Relaxed point defects in Ni2TiO4 (P4122)

Each is one defect in a periodic cell, named by the atoms that it adds and removes. Nearby atoms may have rearranged, and its site needn't be the most stable one. Unless it was free, the lattice is the bulk crystal's, which may come from another functional.

One O vacancy (Ni32O63Ti16), relaxed in r2SCAN:
111
Lattice="-11.7662 0 0 0 -11.7662 0 5.8831 5.8831 8.419" pbc="T T T"
O -7.472 -11.67 0.044
O -1.584 -11.669 0.023
Ti -2.976 -10.379 0.046
O -1.556 -5.774 0.023
Ti -8.837 -4.507 0.041
O -7.442 -5.816 0.078
Ti -2.974 -4.517 0.06
O -7.512 -8.911 0.222
O -1.604 -8.904 0.156
O -7.466 -3.025 0.17
O -1.597 -3.009 0.171
Ni -10.233 -7.299 1.03
Ni -10.231 -1.415 1.048
Ni -4.364 -1.418 1.048
Ni -4.409 -7.326 1.064
O -8.853 -10.337 2.028
O -2.89 -10.271 1.995
O -0.171 -10.3 1.985
O -6.062 -10.238 2.014
O -6.034 -4.465 2.035
O -8.763 -4.386 1.994
O -2.873 -4.386 2.004
O -0.151 -4.414 2.013
Ti -1.394 -8.825 2.122
O -0.074 -7.451 2.119
Ni -7.324 -6.002 2.132
Ni -1.482 -5.933 2.068
Ti -7.262 -3.006 2.145
Ti -1.369 -2.953 2.122
O -5.971 -1.583 2.128
O -0.076 -1.558 2.127
Ni -7.361 -0.075 2.078
Ni -1.49 -0.048 2.076
Ti -7.537 -9.047 2.195
O -2.869 -7.462 2.232
O -8.706 -7.481 2.277
O -8.728 -1.606 2.284
O -2.854 -1.593 2.279
Ni 1.421 -4.353 3.144
Ni -4.478 1.507 3.146
Ni -4.451 -4.354 3.158
Ni 1.316 1.491 3.197
O -7.339 -8.756 4.085
O -1.493 -8.766 4.082
Ni -5.854 -7.359 4.118
O -1.467 -6.052 4.101
O -7.33 -6.043 4.122
O -7.351 -2.882 4.106
O -1.467 -2.869 4.099
O -7.326 -0.144 4.113
O -1.429 -0.137 4.115
Ni 0.058 -7.377 4.177
Ti -2.933 -7.281 4.204
O -4.352 -5.993 4.193
O 1.58 -5.96 4.233
Ni -5.809 -1.476 4.173
Ni 0.074 -1.486 4.191
O -4.279 -0.087 4.245
Ti 2.955 -7.242 4.291
Ti -8.777 -1.382 4.251
Ti -2.871 -1.368 4.253
O 1.592 -0.095 4.266
O 1.615 -2.859 4.385
O -4.266 -2.841 4.383
O -4.303 3.026 4.351
O 1.62 3.023 4.379
Ni -1.473 -4.473 5.212
Ni -7.397 -4.457 5.264
Ni -7.389 1.422 5.275
Ni -1.519 1.431 5.255
O -5.731 -7.353 6.211
O -3.004 -7.362 6.183
O 0.167 -7.351 6.218
O 2.891 -7.36 6.213
Ni -4.407 -5.836 6.249
O -2.978 -1.488 6.215
O 0.158 -1.456 6.234
O 2.894 -1.486 6.211
O -5.729 -1.438 6.221
Ni 1.483 -5.819 6.302
O -5.775 -4.303 6.324
Ti -4.524 -2.862 6.32
Ni 1.5 0.047 6.32
Ni -4.373 0.069 6.292
O -5.774 1.573 6.333
O 0.094 1.559 6.345
Ti -4.501 2.989 6.345
O -3.001 -4.296 6.438
O 0.089 -4.299 6.351
Ti 1.385 -2.902 6.357
Ti 1.372 2.946 6.371
O 2.854 -4.281 6.489
O -3.012 1.606 6.499
O 2.86 1.602 6.498
Ni -1.403 -1.525 7.395
Ni 4.457 -1.502 7.374
Ni -1.423 4.375 7.354
Ni 4.476 4.377 7.366
O -4.429 -5.736 8.304
O 1.446 -5.715 8.337
Ti -2.989 -4.513 8.313
O -4.383 -3.003 8.289
O 1.469 -2.984 8.32
O -4.418 0.161 8.329
O -4.388 2.894 8.307
O 1.479 2.878 8.319
Ni -0.068 -4.377 8.405
Ni 5.825 -4.39 8.378
O 1.468 0.127 8.38
Ni -0.052 1.47 8.416
Ni 5.836 1.504 8.39
